Relaxed structures from a DFT study of interstitial O at the Σ7 (321)[-111] symmetric tilt grain boundary in CsCl-type NiAl

They can include metastable forms and reference structures, such as a clean host or a free molecule. Learned potentials proposed many of the starting structures, and made any amorphous part.

A periodic cell (Al102Ni102O), relaxed in r2SCAN with the first 30 atoms held:
205
Lattice="8.267 -6.1864 0 6.6136 6.1864 0 0 0 26.4882" pbc="T T T"
Ni 4.889 -1.065 0.619
Ni 9.85 -1.065 0.619
Al 2.415 -1.02 0.623
Al 7.375 -1.02 0.623
Al 12.336 -1.02 0.623
Ni 6.543 5.121 0.619
Al 7.396 -4.945 1.087
Al 4.09 1.241 1.087
Al 9.05 1.241 1.087
Ni 1.607 1.285 1.193
Ni 6.567 1.285 1.193
Ni 11.527 1.285 1.193
Al 2.444 1.019 24.663
Al 7.404 1.019 24.663
Al 12.364 1.019 24.663
Ni 3.351 -1.249 24.97
Al 5.839 -1.201 24.968
Ni 8.311 -1.249 24.97
Al 10.8 -1.201 24.968
Ni 13.272 -1.249 24.97
Al 7.493 4.985 24.968
Ni 8.145 -5.233 25.117
Ni 4.839 0.953 25.117
Ni 9.799 0.953 25.117
Ni 6.596 -3.211 26.038
Al 9.125 -3.242 26.006
Al 5.818 2.944 26.006
Al 10.779 2.944 26.006
Ni 3.29 2.975 26.038
Ni 8.25 2.975 26.038
Al 3.995 -2.756 2.121
Ni 6.43 -2.792 2.057
Al 8.962 -2.756 2.131
Ni 11.396 -2.793 2.073
Al 5.651 3.43 2.135
Ni 8.084 3.396 2.058
Al 0.775 -0.522 2.793
Ni 3.27 -0.489 2.774
Al 5.734 -0.516 2.786
Ni 8.23 -0.482 2.761
Al 10.695 -0.523 2.793
Ni 13.189 -0.493 2.773
Ni 8.153 -4.539 3.514
Al 12.299 1.646 3.534
Ni 4.849 1.652 3.525
Al 7.34 1.653 3.541
Ni 9.809 1.652 3.506
Al 2.382 1.646 3.554
Ni 4.892 -2.324 4.322
Al 7.354 -2.316 4.292
Al 12.319 -2.323 4.322
Al 9.009 3.867 4.302
Ni 9.848 -2.327 4.356
Ni 6.55 3.855 4.352
Ni 6.553 -0.109 5.044
Ni 1.595 -0.133 5.068
Al 4.071 -0.116 5.082
Al 9.028 -0.115 5.061
Ni 11.517 -0.119 5.061
Al 13.989 -0.128 5.075
Ni 6.543 -4.111 5.815
Al 9.022 -4.125 5.828
Ni 8.202 2.088 5.832
Al 10.679 2.081 5.823
Ni 3.243 2.076 5.866
Al 5.715 2.075 5.853
Ni 3.259 -1.915 6.58
Al 5.728 -1.899 6.573
Ni 8.225 -1.919 6.567
Al 10.708 -1.897 6.616
Ni 4.919 4.282 6.62
Al 7.395 4.283 6.64
Al 2.401 0.28 7.343
Al 7.362 0.311 7.317
Ni 9.837 0.317 7.331
Al 12.323 0.307 7.337
Ni 8.173 -5.904 7.359
Ni 4.87 0.289 7.396
Al 7.376 -3.703 8.092
Ni 9.869 -3.686 8.126
Ni 4.9 -3.639 8.145
Al 4.09 2.504 8.149
Al 9.034 2.517 8.113
Ni 6.556 2.532 8.178
Ni 6.614 -1.506 8.79
Al 4.113 -1.47 8.934
Al 9.08 -1.473 8.851
Ni 11.573 -1.47 8.916
Al 5.779 4.729 8.967
Ni 8.287 4.693 8.974
Al 0.734 0.684 9.589
Ni 3.173 0.692 9.601
Al 5.716 0.668 9.639
Ni 8.161 0.709 9.573
Al 10.655 0.714 9.567
Ni 13.09 0.711 9.609
Ni 8.264 -3.251 10.326
Al 10.781 -3.228 10.408
Al 5.742 -3.149 10.446
Ni 9.884 2.925 10.401
Ni 4.994 2.977 10.427
Al 7.445 2.956 10.458
Al 7.389 -1.114 11.07
Ni 9.94 -1.079 11.135
Al 2.623 -1.075 11.414
Al 12.405 -1.081 11.39
Ni 6.753 5.138 11.424
Al 7.399 -5.048 11.741
Ni 1.624 1.145 11.721
Al 4.136 1.144 11.743
Ni 11.503 1.16 11.726
Ni 6.638 1.112 11.82
Al 9.058 1.072 11.791
Ni 5.173 -0.959 12.085
Al 9.112 -2.99 12.584
Al 4.148 -2.973 12.742
Al 5.841 3.27 12.739
Ni 6.664 -2.973 12.75
Ni 3.454 3.187 12.757
Ni 8.334 3.251 12.75
Ni 8.116 -0.728 13.232
Ni 8.324 -5.059 13.886
Al 2.558 1.087 13.875
Ni 5.048 1.108 13.918
Al 12.463 1.124 13.887
Ni 9.977 1.198 13.936
Al 7.48 1.317 14.001
O 9.313 -2.007 14.095
Al 10.869 -1.109 14.303
Al 7.492 5.016 14.265
Ni 3.382 -1.232 14.381
Al 5.924 -1.216 14.423
Ni 13.276 -1.233 14.425
Ni 3.471 2.824 15.342
Ni 6.704 -3.41 15.43
Al 9.16 -3.318 15.379
Al 10.868 2.838 15.422
Al 5.876 2.852 15.42
Ni 8.451 2.936 15.377
Ni 11.576 0.533 16.04
Al 14.094 0.548 16.046
Ni 1.68 0.581 16.008
Al 4.181 0.561 16.061
Ni 6.629 0.578 16.111
Al 9.132 0.586 16.091
Al 2.594 -1.559 16.821
Ni 5.093 -1.6 16.807
Al 7.532 -1.599 16.842
Al 12.491 -1.613 16.818
Ni 6.741 4.604 16.779
Ni 10.053 -1.598 16.947
Al 5.853 -3.842 17.627
Ni 8.335 -3.799 17.61
Ni 5.023 2.348 17.64
Al 2.56 2.355 17.576
Al 7.521 2.378 17.595
Ni 9.979 2.391 17.647
Ni 8.328 0.149 18.336
Ni 13.308 0.136 18.321
Al 0.902 0.155 18.342
Ni 3.381 0.152 18.34
Al 5.853 0.14 18.386
Al 10.827 0.166 18.383
Ni 6.686 -2.071 19.148
Ni 11.657 -2.076 19.131
Al 4.214 -2.046 19.138
Al 5.873 4.136 19.113
Ni 8.35 4.133 19.124
Al 9.166 -2.057 19.161
Al 7.499 -4.287 19.896
Ni 9.966 -4.271 19.866
Al 4.19 1.899 19.904
Ni 6.663 1.926 19.872
Al 9.149 1.909 19.904
Ni 11.619 1.93 19.893
Al 2.582 -0.305 20.61
Al 7.542 -0.303 20.615
Al 12.506 -0.304 20.605
Ni 5.074 -0.298 20.68
Ni 10.036 -0.288 20.672
Ni 6.732 5.89 20.651
Al 5.863 -2.518 21.423
Al 10.819 -2.519 21.412
Ni 5.029 3.635 21.431
Al 7.514 3.671 21.405
Ni 8.342 -2.559 21.462
Ni 9.998 3.634 21.463
Al 9.127 -4.762 22.221
Ni 6.607 -4.728 22.168
Al 5.821 1.434 22.221
Al 10.78 1.428 22.231
Ni 3.297 1.461 22.167
Ni 8.258 1.464 22.166
Ni 1.835 -0.751 22.855
Al 4.257 -0.687 22.9
Ni 6.794 -0.745 22.859
Al 9.217 -0.692 22.895
Ni 11.756 -0.748 22.857
Al 5.911 5.489 22.886
Al 7.476 -3.117 23.74
Ni 4.99 -3.017 23.67
Ni 9.952 -3.018 23.665
Al 4.17 3.074 23.733
Al 9.127 3.072 23.739
Ni 6.645 3.172 23.661

A periodic cell (Al102Ni102O), relaxed in r2SCAN with the first 30 atoms held:
205
Lattice="8.267 -6.1864 0 6.6136 6.1864 0 0 0 26.4882" pbc="T T T"
Ni 4.889 -1.065 0.619
Ni 9.85 -1.065 0.619
Al 2.415 -1.02 0.623
Al 7.375 -1.02 0.623
Al 12.336 -1.02 0.623
Ni 6.543 5.121 0.619
Al 7.396 -4.945 1.087
Al 4.09 1.241 1.087
Al 9.05 1.241 1.087
Ni 1.607 1.285 1.193
Ni 6.567 1.285 1.193
Ni 11.527 1.285 1.193
Al 2.444 1.019 24.663
Al 7.404 1.019 24.663
Al 12.364 1.019 24.663
Ni 3.351 -1.249 24.97
Al 5.839 -1.201 24.968
Ni 8.311 -1.249 24.97
Al 10.8 -1.201 24.968
Ni 13.272 -1.249 24.97
Al 7.493 4.985 24.968
Ni 8.145 -5.233 25.117
Ni 4.839 0.953 25.117
Ni 9.799 0.953 25.117
Ni 6.596 -3.211 26.038
Al 9.125 -3.242 26.006
Al 5.818 2.944 26.006
Al 10.779 2.944 26.006
Ni 3.29 2.975 26.038
Ni 8.25 2.975 26.038
Ni 6.428 -2.784 2.058
Ni 11.395 -2.784 2.073
Al 3.994 -2.748 2.127
Al 8.96 -2.749 2.132
Al 5.65 3.438 2.137
Ni 8.086 3.401 2.062
Al 0.77 -0.51 2.795
Ni 3.265 -0.477 2.776
Al 5.73 -0.503 2.79
Ni 8.226 -0.471 2.766
Al 10.692 -0.51 2.793
Ni 13.186 -0.479 2.774
Ni 8.147 -4.523 3.516
Ni 4.843 1.668 3.53
Al 7.334 1.668 3.549
Ni 9.805 1.667 3.516
Al 12.295 1.665 3.543
Al 2.376 1.663 3.555
Ni 4.887 -2.301 4.334
Al 7.346 -2.296 4.296
Al 12.312 -2.297 4.324
Al 9.004 3.888 4.311
Ni 9.842 -2.305 4.352
Ni 6.544 3.878 4.359
Ni 1.584 -0.107 5.069
Al 4.059 -0.091 5.088
Ni 6.541 -0.089 5.06
Al 9.016 -0.089 5.065
Ni 11.501 -0.086 5.065
Al 13.976 -0.098 5.082
Ni 6.535 -4.072 5.835
Al 9.011 -4.093 5.832
Ni 8.192 2.119 5.846
Al 10.669 2.116 5.838
Ni 3.23 2.111 5.864
Al 5.703 2.107 5.858
Ni 3.245 -1.879 6.601
Al 5.72 -1.859 6.601
Ni 8.21 -1.885 6.565
Al 10.693 -1.859 6.617
Ni 4.899 4.317 6.627
Al 7.377 4.319 6.645
Al 2.38 0.323 7.341
Al 7.346 0.345 7.334
Al 12.302 0.348 7.344
Ni 9.811 0.358 7.333
Ni 8.15 -5.853 7.369
Ni 4.851 0.333 7.397
Al 7.366 -3.64 8.123
Ni 9.854 -3.636 8.128
Al 9.017 2.552 8.142
Ni 4.889 -3.578 8.166
Al 4.073 2.547 8.162
Ni 6.546 2.562 8.185
Ni 6.6 -1.445 8.85
Al 9.048 -1.431 8.841
Ni 11.559 -1.44 8.925
Al 4.093 -1.407 8.954
Ni 8.254 4.747 8.97
Al 5.757 4.777 8.959
Al 8.976 -5.433 9.588
Ni 3.134 0.742 9.594
Al 5.683 0.714 9.634
Ni 8.121 0.707 9.615
Al 10.635 0.77 9.559
Ni 13.069 0.779 9.607
Al 10.745 -3.18 10.427
Ni 8.259 -3.135 10.392
Al 7.444 3.012 10.445
Ni 9.894 3.036 10.417
Al 5.762 -3.045 10.473
Ni 4.971 3.063 10.477
Ni 9.861 -1.018 11.054
Al 12.357 -1.01 11.346
Al 7.42 -1.03 11.371
Ni 6.683 5.17 11.36
Al 2.528 -1.038 11.45
Al 7.415 -4.968 11.716
Ni 1.578 1.202 11.728
Al 4.1 1.17 11.717
Ni 6.583 1.219 11.75
Ni 11.512 1.298 11.669
Al 9.082 1.141 11.763
Ni 5.078 -0.965 11.934
Al 9.12 -2.842 12.7
Al 4.118 -2.954 12.773
Ni 6.674 -2.971 12.817
Ni 3.33 3.072 12.803
Ni 8.297 3.201 12.779
Al 5.833 3.265 12.76
O 12.074 -0.83 13.212
Ni 8.324 -5.039 13.875
Al 2.54 1.043 13.873
Al 7.504 1.037 13.896
Al 12.437 0.994 13.865
Ni 5.032 1.08 13.879
Ni 9.962 1.176 13.946
Al 7.494 4.998 14.265
Ni 3.343 -1.263 14.405
Al 5.83 -1.229 14.35
Al 10.738 -1.204 14.441
Ni 8.308 -1.272 14.483
Ni 13.392 -1.321 14.63
Ni 6.77 -3.394 15.343
Ni 8.427 2.834 15.331
Al 9.225 -3.395 15.371
Al 5.914 2.737 15.407
Ni 3.464 2.798 15.355
Al 10.875 2.799 15.414
Ni 1.691 0.521 16.019
Ni 6.643 0.482 16.044
Al 4.183 0.521 16.052
Al 9.132 0.539 16.077
Ni 11.596 0.559 16.092
Al 14.107 0.552 16.066
Ni 6.722 4.553 16.74
Al 7.538 -1.652 16.827
Al 2.574 -1.629 16.802
Ni 5.074 -1.639 16.795
Ni 10.031 -1.648 16.809
Al 12.487 -1.646 16.856
Al 5.874 -3.855 17.602
Ni 8.341 -3.861 17.62
Al 2.561 2.311 17.587
Ni 5.022 2.304 17.641
Al 7.518 2.322 17.576
Ni 9.987 2.332 17.629
Al 0.9 0.103 18.339
Ni 3.38 0.105 18.329
Ni 8.331 0.11 18.336
Ni 13.296 0.12 18.342
Al 5.861 0.103 18.358
Al 10.813 0.109 18.372
Al 4.216 -2.088 19.124
Ni 6.695 -2.1 19.13
Al 9.175 -2.09 19.129
Ni 11.653 -2.108 19.13
Al 5.874 4.099 19.106
Ni 8.352 4.082 19.099
Al 7.503 -4.314 19.898
Ni 9.968 -4.302 19.867
Al 4.191 1.865 19.901
Ni 6.661 1.892 19.867
Al 9.152 1.873 19.897
Ni 11.625 1.892 19.882
Al 2.583 -0.34 20.599
Al 7.545 -0.333 20.608
Al 12.507 -0.337 20.607
Ni 6.732 5.861 20.648
Ni 5.078 -0.33 20.661
Ni 10.04 -0.324 20.665
Al 5.867 -2.544 21.41
Al 10.825 -2.548 21.407
Ni 5.042 3.605 21.441
Al 7.521 3.645 21.395
Ni 8.347 -2.582 21.452
Ni 10.005 3.603 21.454
Al 9.13 -4.783 22.221
Ni 6.609 -4.748 22.169
Ni 3.3 1.435 22.167
Al 5.823 1.407 22.221
Ni 8.261 1.443 22.162
Al 10.783 1.405 22.228
Ni 1.836 -0.773 22.849
Ni 6.796 -0.767 22.854
Ni 11.757 -0.772 22.852
Al 4.258 -0.715 22.888
Al 9.217 -0.713 22.889
Al 5.912 5.47 22.882
Al 7.478 -3.124 23.736
Ni 4.994 -3.026 23.666
Ni 9.953 -3.026 23.664
Al 4.172 3.063 23.733
Al 9.131 3.063 23.736
Ni 6.648 3.164 23.659

A periodic cell (Al102Ni102O), relaxed in r2SCAN with the first 30 atoms held:
205
Lattice="8.267 -6.1864 0 6.6136 6.1864 0 0 0 26.4882" pbc="T T T"
Ni 4.889 -1.065 0.619
Ni 9.85 -1.065 0.619
Al 2.415 -1.02 0.623
Al 7.375 -1.02 0.623
Al 12.336 -1.02 0.623
Ni 6.543 5.121 0.619
Al 7.396 -4.945 1.087
Al 4.09 1.241 1.087
Al 9.05 1.241 1.087
Ni 1.607 1.285 1.193
Ni 6.567 1.285 1.193
Ni 11.527 1.285 1.193
Al 2.444 1.019 24.663
Al 7.404 1.019 24.663
Al 12.364 1.019 24.663
Ni 3.351 -1.249 24.97
Al 5.839 -1.201 24.968
Ni 8.311 -1.249 24.97
Al 10.8 -1.201 24.968
Ni 13.272 -1.249 24.97
Al 7.493 4.985 24.968
Ni 8.145 -5.233 25.117
Ni 4.839 0.953 25.117
Ni 9.799 0.953 25.117
Ni 6.596 -3.211 26.038
Al 9.125 -3.242 26.006
Al 5.818 2.944 26.006
Al 10.779 2.944 26.006
Ni 3.29 2.975 26.038
Ni 8.25 2.975 26.038
Al 3.995 -2.751 2.129
Ni 6.431 -2.786 2.057
Ni 11.392 -2.782 2.063
Al 8.958 -2.748 2.128
Al 5.652 3.437 2.132
Ni 8.088 3.401 2.065
Al 0.773 -0.512 2.789
Ni 3.266 -0.481 2.773
Al 5.732 -0.509 2.79
Ni 8.228 -0.474 2.769
Al 10.692 -0.506 2.791
Ni 13.188 -0.478 2.769
Ni 8.148 -4.524 3.507
Al 2.375 1.663 3.539
Ni 4.841 1.664 3.517
Al 7.336 1.663 3.548
Ni 9.804 1.668 3.525
Al 12.295 1.664 3.541
Ni 4.891 -2.311 4.339
Al 7.351 -2.3 4.298
Ni 9.844 -2.301 4.343
Al 12.312 -2.297 4.306
Ni 6.546 3.88 4.349
Al 9.008 3.886 4.314
Ni 1.589 -0.101 5.056
Al 4.064 -0.101 5.078
Ni 6.547 -0.104 5.061
Al 9.022 -0.09 5.073
Ni 11.509 -0.089 5.063
Al 13.982 -0.096 5.069
Ni 6.538 -4.08 5.831
Al 9.014 -4.088 5.817
Ni 3.232 2.106 5.825
Al 5.705 2.094 5.828
Al 10.669 2.109 5.847
Ni 8.185 2.116 5.855
Ni 3.249 -1.875 6.611
Al 5.728 -1.876 6.605
Ni 8.221 -1.889 6.58
Al 10.698 -1.86 6.604
Ni 4.912 4.316 6.591
Al 7.39 4.326 6.628
Ni 8.163 -5.84 7.344
Al 2.39 0.33 7.329
Al 7.362 0.325 7.335
Al 12.314 0.341 7.345
Ni 4.868 0.312 7.377
Ni 9.828 0.341 7.355
Al 7.373 -3.643 8.125
Ni 9.854 -3.625 8.109
Al 4.069 2.53 8.088
Ni 6.557 2.537 8.113
Al 9.03 2.542 8.138
Ni 4.901 -3.6 8.177
Ni 6.611 -1.46 8.859
Ni 11.571 -1.466 8.905
Al 9.066 -1.431 8.892
Al 5.781 4.77 8.906
Ni 8.289 4.757 8.949
Al 4.107 -1.419 8.954
Al 8.996 -5.406 9.574
Al 5.694 0.689 9.621
Ni 8.129 0.706 9.621
Ni 3.165 0.761 9.579
Al 10.646 0.751 9.584
Ni 13.097 0.766 9.612
Ni 4.971 2.963 10.285
Al 10.72 -3.176 10.4
Ni 8.231 -3.128 10.412
Al 7.427 3.015 10.4
Ni 9.891 3.012 10.422
Al 5.742 -3.075 10.493
Ni 9.897 -1.015 11.205
Al 12.375 -1.002 11.221
Ni 6.757 5.216 11.186
Al 2.547 -1.022 11.433
Al 7.383 -1.011 11.351
Ni 1.571 1.233 11.745
Al 4.086 1.217 11.72
Ni 11.508 1.216 11.727
Ni 6.554 1.256 11.746
Al 7.398 -4.988 11.751
Al 9.051 1.176 11.766
Ni 5.048 -0.939 11.991
Al 9.018 -2.838 12.734
Al 5.772 3.3 12.699
Ni 11.361 -3.076 12.811
Al 4.071 -2.973 12.775
Ni 6.627 -2.938 12.814
Ni 8.212 3.259 12.758
O 12.731 -1.646 12.88
Ni 8.312 -5.054 13.917
Al 2.534 1.026 13.886
Al 7.504 1.039 13.891
Ni 10.017 1.029 13.91
Ni 5.026 1.12 13.874
Al 12.461 1.093 13.911
Al 7.479 5.001 14.332
Ni 3.336 -1.272 14.405
Al 5.816 -1.21 14.367
Ni 8.292 -1.251 14.539
Al 10.756 -1.24 14.469
Ni 13.316 -1.154 14.707
Ni 8.456 2.817 15.298
Al 9.238 -3.395 15.391
Ni 6.788 -3.336 15.361
Ni 3.466 2.791 15.37
Al 5.919 2.777 15.389
Al 10.879 2.774 15.405
Ni 1.701 0.522 16.045
Al 4.189 0.522 16.049
Al 7.501 -5.597 16.116
Ni 6.644 0.509 16.052
Al 9.138 0.54 16.081
Ni 11.605 0.508 16.074
Al 2.575 -1.641 16.799
Ni 5.071 -1.644 16.797
Ni 6.718 4.565 16.773
Ni 10.015 -1.657 16.851
Al 12.489 -1.652 16.886
Al 7.535 -1.629 16.86
Al 5.871 -3.858 17.602
Ni 8.345 -3.839 17.642
Al 2.569 2.31 17.604
Ni 5.037 2.304 17.633
Al 7.527 2.332 17.567
Ni 9.995 2.324 17.619
Ni 3.383 0.098 18.325
Al 0.904 0.112 18.357
Al 5.862 0.105 18.361
Ni 8.335 0.127 18.35
Al 10.82 0.112 18.376
Ni 13.298 0.128 18.372
Al 4.214 -2.091 19.124
Ni 6.692 -2.099 19.145
Ni 11.651 -2.107 19.146
Al 5.874 4.1 19.12
Ni 8.347 4.09 19.104
Al 9.174 -2.08 19.153
Al 7.505 -4.306 19.914
Ni 9.971 -4.294 19.88
Al 4.196 1.865 19.9
Ni 6.669 1.893 19.866
Al 9.156 1.883 19.898
Ni 11.629 1.894 19.886
Al 2.586 -0.336 20.602
Al 7.545 -0.328 20.616
Al 12.506 -0.334 20.62
Ni 5.078 -0.33 20.661
Ni 10.039 -0.314 20.672
Ni 6.734 5.867 20.658
Al 5.866 -2.542 21.418
Al 10.825 -2.543 21.418
Ni 5.041 3.602 21.445
Al 7.521 3.647 21.398
Ni 8.347 -2.577 21.466
Ni 10.005 3.607 21.454
Al 9.131 -4.78 22.23
Ni 6.609 -4.748 22.18
Ni 3.303 1.438 22.166
Al 5.824 1.408 22.221
Ni 8.263 1.447 22.164
Al 10.783 1.41 22.233
Ni 1.836 -0.771 22.85
Ni 6.797 -0.764 22.857
Ni 11.757 -0.766 22.858
Al 4.258 -0.711 22.889
Al 9.218 -0.706 22.893
Al 5.913 5.469 22.886
Al 7.478 -3.123 23.742
Ni 4.992 -3.025 23.67
Ni 9.953 -3.024 23.668
Al 4.172 3.063 23.735
Al 9.13 3.065 23.737
Ni 6.647 3.163 23.66

A periodic cell (Al102Ni102O), relaxed in r2SCAN with the first 30 atoms held:
205
Lattice="8.267 -6.1864 0 6.6136 6.1864 0 0 0 26.4882" pbc="T T T"
Ni 4.889 -1.065 0.619
Ni 9.85 -1.065 0.619
Al 2.415 -1.02 0.623
Al 7.375 -1.02 0.623
Al 12.336 -1.02 0.623
Ni 6.543 5.121 0.619
Al 7.396 -4.945 1.087
Al 4.09 1.241 1.087
Al 9.05 1.241 1.087
Ni 1.607 1.285 1.193
Ni 6.567 1.285 1.193
Ni 11.527 1.285 1.193
Al 2.444 1.019 24.663
Al 7.404 1.019 24.663
Al 12.364 1.019 24.663
Ni 3.351 -1.249 24.97
Al 5.839 -1.201 24.968
Ni 8.311 -1.249 24.97
Al 10.8 -1.201 24.968
Ni 13.272 -1.249 24.97
Al 7.493 4.985 24.968
Ni 8.145 -5.233 25.117
Ni 4.839 0.953 25.117
Ni 9.799 0.953 25.117
Ni 6.596 -3.211 26.038
Al 9.125 -3.242 26.006
Al 5.818 2.944 26.006
Al 10.779 2.944 26.006
Ni 3.29 2.975 26.038
Ni 8.25 2.975 26.038
Ni 6.428 -2.781 2.063
Ni 11.392 -2.78 2.071
Al 3.994 -2.743 2.134
Al 8.954 -2.744 2.134
Al 5.648 3.443 2.141
Ni 8.087 3.402 2.066
Al 0.763 -0.506 2.795
Ni 3.261 -0.471 2.774
Al 5.725 -0.501 2.796
Ni 8.223 -0.468 2.77
Al 10.687 -0.503 2.792
Ni 13.182 -0.471 2.773
Ni 8.139 -4.515 3.518
Al 2.365 1.671 3.548
Ni 4.831 1.675 3.527
Ni 9.792 1.673 3.514
Al 12.286 1.674 3.546
Al 7.321 1.673 3.553
Al 7.336 -2.285 4.305
Al 12.303 -2.284 4.327
Al 8.992 3.899 4.313
Ni 4.872 -2.291 4.358
Ni 9.836 -2.292 4.355
Ni 6.527 3.89 4.372
Ni 1.567 -0.085 5.064
Al 4.048 -0.081 5.089
Ni 6.527 -0.08 5.073
Al 9.003 -0.078 5.077
Ni 11.482 -0.07 5.056
Al 13.962 -0.083 5.088
Ni 6.516 -4.053 5.841
Al 8.991 -4.075 5.837
Ni 3.202 2.119 5.842
Ni 8.171 2.128 5.845
Al 10.649 2.123 5.847
Al 5.684 2.117 5.864
Ni 3.238 -1.864 6.606
Al 5.71 -1.851 6.635
Ni 8.197 -1.867 6.587
Al 10.669 -1.845 6.623
Ni 4.899 4.329 6.642
Al 7.367 4.338 6.633
Al 2.368 0.349 7.338
Al 7.314 0.366 7.343
Al 12.282 0.382 7.33
Ni 8.147 -5.832 7.389
Ni 4.832 0.336 7.404
Ni 9.767 0.377 7.371
Al 7.326 -3.626 8.117
Al 4.041 2.536 8.134
Al 8.999 2.567 8.132
Ni 4.852 -3.6 8.195
Ni 9.798 -3.627 8.153
Ni 6.527 2.601 8.207
Ni 11.746 -1.445 8.785
Ni 6.587 -1.413 8.932
Al 8.962 -1.406 8.884
Ni 8.274 4.761 8.905
Al 4.077 -1.397 8.964
Al 5.792 4.807 8.989
Al 8.971 -5.457 9.633
Al 5.641 0.739 9.642
Al 10.62 0.669 9.644
Ni 3.117 0.797 9.597
Ni 13.056 0.808 9.607
Ni 8.053 0.851 9.589
O 10.291 -1.176 10.165
Ni 8.137 -3.226 10.359
Ni 9.86 2.999 10.396
Ni 4.898 3.052 10.427
Al 5.712 -3.026 10.499
Al 10.694 -3.008 10.47
Al 7.389 3.176 10.517
Al 2.531 -1 11.406
Al 7.462 -1.015 11.443
Al 12.548 -0.995 11.63
Al 7.4 -4.977 11.74
Al 4.081 1.22 11.73
Al 9.033 1.219 11.744
Ni 1.618 1.301 11.717
Ni 6.575 1.268 11.724
Ni 11.55 1.282 11.728
Ni 5.089 -0.912 11.999
Ni 6.795 5.279 12.072
Ni 10.098 -0.845 12.235
Ni 6.623 -2.969 12.807
Ni 11.597 -2.965 12.81
Al 4.1 -2.932 12.767
Al 9.052 -2.925 12.758
Al 5.778 3.229 12.787
Ni 8.295 3.23 12.823
Ni 8.34 -5.103 13.886
Al 2.541 1.022 13.866
Al 7.506 1.024 13.877
Al 12.456 1.023 13.88
Ni 5.033 1.073 13.877
Ni 9.988 1.101 13.902
Ni 3.368 -1.275 14.443
Ni 8.33 -1.282 14.437
Ni 13.305 -1.277 14.431
Al 5.849 -1.24 14.375
Al 7.509 4.943 14.411
Al 10.826 -1.252 14.462
Ni 6.807 -3.407 15.333
Ni 3.498 2.762 15.346
Ni 8.458 2.772 15.344
Al 9.24 -3.436 15.401
Al 5.928 2.746 15.408
Al 10.894 2.76 15.404
Ni 1.717 0.486 16.041
Ni 6.675 0.48 16.038
Al 4.207 0.5 16.057
Al 9.167 0.504 16.07
Ni 11.639 0.496 16.057
Al 14.127 0.506 16.062
Al 2.603 -1.667 16.815
Ni 5.099 -1.668 16.796
Al 7.563 -1.667 16.812
Ni 10.05 -1.675 16.811
Al 12.523 -1.667 16.814
Ni 6.748 4.514 16.795
Al 5.894 -3.888 17.586
Ni 8.358 -3.885 17.626
Al 2.584 2.291 17.588
Ni 5.047 2.299 17.628
Al 7.544 2.292 17.587
Ni 10.011 2.302 17.631
Ni 3.395 0.087 18.332
Ni 8.353 0.087 18.337
Ni 13.312 0.091 18.332
Al 0.916 0.086 18.35
Al 5.878 0.087 18.352
Al 10.836 0.087 18.358
Al 4.229 -2.107 19.121
Ni 6.705 -2.119 19.117
Al 9.187 -2.109 19.126
Ni 11.664 -2.121 19.117
Al 5.881 4.08 19.12
Ni 8.359 4.066 19.115
Al 7.51 -4.332 19.895
Ni 9.981 -4.316 19.871
Al 4.203 1.854 19.896
Ni 6.673 1.873 19.868
Al 9.163 1.855 19.896
Ni 11.634 1.875 19.871
Al 2.594 -0.351 20.602
Al 12.515 -0.351 20.603
Al 7.554 -0.35 20.605
Ni 5.087 -0.339 20.655
Ni 10.049 -0.339 20.659
Ni 6.741 5.848 20.654
Al 5.873 -2.557 21.402
Ni 8.353 -2.597 21.447
Al 10.833 -2.558 21.402
Ni 5.046 3.591 21.445
Al 7.526 3.629 21.401
Ni 10.007 3.591 21.446
Ni 6.615 -4.758 22.166
Al 9.135 -4.791 22.224
Ni 3.308 1.428 22.167
Al 5.828 1.396 22.224
Ni 8.268 1.429 22.168
Al 10.789 1.396 22.225
Ni 1.84 -0.781 22.849
Ni 6.799 -0.779 22.85
Ni 11.76 -0.779 22.849
Al 4.261 -0.726 22.883
Al 9.221 -0.726 22.884
Al 5.914 5.46 22.882
Al 7.481 -3.127 23.735
Ni 4.997 -3.028 23.663
Ni 9.957 -3.029 23.663
Al 4.175 3.06 23.734
Al 9.135 3.059 23.735
Ni 6.65 3.159 23.662
